Relaxed crystal structures

Ca2Ga2O5 (Ima2), relaxed in HSE06:
{"group": "Ima2", "cell": {"a": 14.571, "b": 5.577, "c": 5.362}, "sites": [["Ca", "8c", 0.1071, 0.0286, 0], ["Ga", "4a", 0, 0, 0.4875], ["Ga", "4b", 0.25, 0.5711, 0.0343], ["O", "4b", 0.25, 0.6245, 0.3834], ["O", "8c", 0.0142, 0.7459, 0.2388], ["O", "8c", 0.1413, 0.0703, 0.4565]]}

Ca2Al2S5 (C2/c), relaxed in HSE06:
{"group": "C2/c", "cell": {"a": 15.037, "b": 14.791, "c": 7.793, "beta": 108.14}, "sites": [["Ca", "8f", 0.1476, 0.5802, 0.5981], ["Ca", "8f", 0.1689, 0.8912, 0.8912], ["Al", "8f", 0.1076, 0.8728, 0.4095], ["Al", "8f", 0.0659, 0.6993, 0.0833], ["S", "8f", 0.2224, 0.9516, 0.596], ["S", "8f", 0.1291, 0.6011, 0.9453], ["S", "4e", 0, 0.9715, 0.25], ["S", "4e", 0, 0.6125, 0.25], ["S", "8f", 0.0635, 0.7742, 0.5888], ["S", "8f", 0.1753, 0.8008, 0.2244]]}

Ba2Al2S5 (C2/c), relaxed in HSE06:
{"group": "C2/c", "cell": {"a": 15.362, "b": 14.886, "c": 8.593, "beta": 105.79}, "sites": [["Ba", "8f", 0.1481, 0.5782, 0.6122], ["Ba", "8f", 0.1498, 0.869, 0.886], ["Al", "8f", 0.1034, 0.8756, 0.4113], ["Al", "8f", 0.0717, 0.6979, 0.1179], ["S", "8f", 0.2087, 0.9543, 0.5852], ["S", "8f", 0.1361, 0.621, 0.9626], ["S", "4e", 0, 0.967, 0.25], ["S", "4e", 0, 0.6034, 0.25], ["S", "8f", 0.0395, 0.7791, 0.5527], ["S", "8f", 0.176, 0.7917, 0.2645]]}

Sr2Al2S5 (C2/c), relaxed in HSE06:
{"group": "C2/c", "cell": {"a": 15.153, "b": 14.587, "c": 8.219, "beta": 106.72}, "sites": [["Sr", "8f", 0.1548, 0.5775, 0.6056], ["Sr", "8f", 0.1499, 0.874, 0.8953], ["Al", "8f", 0.1035, 0.8758, 0.4172], ["Al", "8f", 0.0726, 0.6949, 0.1106], ["S", "8f", 0.2114, 0.9552, 0.6007], ["S", "8f", 0.1413, 0.6167, 0.9565], ["S", "4e", 0, 0.9718, 0.25], ["S", "4e", 0, 0.6004, 0.25], ["S", "8f", 0.0421, 0.7775, 0.5667], ["S", "8f", 0.1775, 0.7935, 0.263]]}

Ca2B2S5 (C2/c), relaxed in HSE06:
{"group": "C2/c", "cell": {"a": 13.381, "b": 13.762, "c": 7.606, "beta": 103.21}, "sites": [["Ca", "8f", 0.1276, 0.5902, 0.6039], ["Ca", "8f", 0.1513, 0.8836, 0.8849], ["B", "8f", 0.1012, 0.8657, 0.3919], ["B", "8f", 0.0658, 0.7058, 0.1052], ["S", "8f", 0.2041, 0.9396, 0.5481], ["S", "8f", 0.1214, 0.6131, 0.97], ["S", "4e", 0, 0.9493, 0.25], ["S", "4e", 0, 0.6256, 0.25], ["S", "8f", 0.0409, 0.7841, 0.5479], ["S", "8f", 0.169, 0.7886, 0.2413]]}

Sr2Al2S5 (Cmcm), relaxed in HSE06:
{"group": "Cmcm", "cell": {"a": 12.616, "b": 13.243, "c": 10.915}, "sites": [["Sr", "8e", 0.3357, 0, 0], ["Sr", "8g", 0.3292, 0.7412, 0.25], ["Al", "8g", 0.1362, 0.9511, 0.25], ["Al", "8f", 0, 0.759, 0.4155], ["S", "8g", 0.2785, 0.0453, 0.25], ["S", "8f", 0, 0.6583, 0.5811], ["S", "4c", 0, 0.0581, 0.25], ["S", "4c", 0, 0.664, 0.25], ["S", "16h", 0.154, 0.8504, 0.4178]]}

Sr2Al2S5 (P41212), relaxed in HSE06:
{"group": "P4_12_12", "cell": {"a": 9.507, "c": 20.808}, "sites": [["Sr", "8b", 0.661, 0.022, 0.098], ["Sr", "8b", 0.2989, 0.5612, 0.057], ["Al", "8b", 0.2862, 0.0224, 0.984], ["Al", "8b", 0.9947, 0.9183, 0.0801], ["S", "8b", 0.515, 0.998, 0.9682], ["S", "8b", 0.8982, 0.8362, 0.1689], ["S", "4a", 0.2531, 0.2531, 0], ["S", "4a", 0.8538, 0.8538, 0], ["S", "8b", 0.2268, 0.8825, 0.0693], ["S", "8b", 0.9595, 0.1536, 0.102]]}
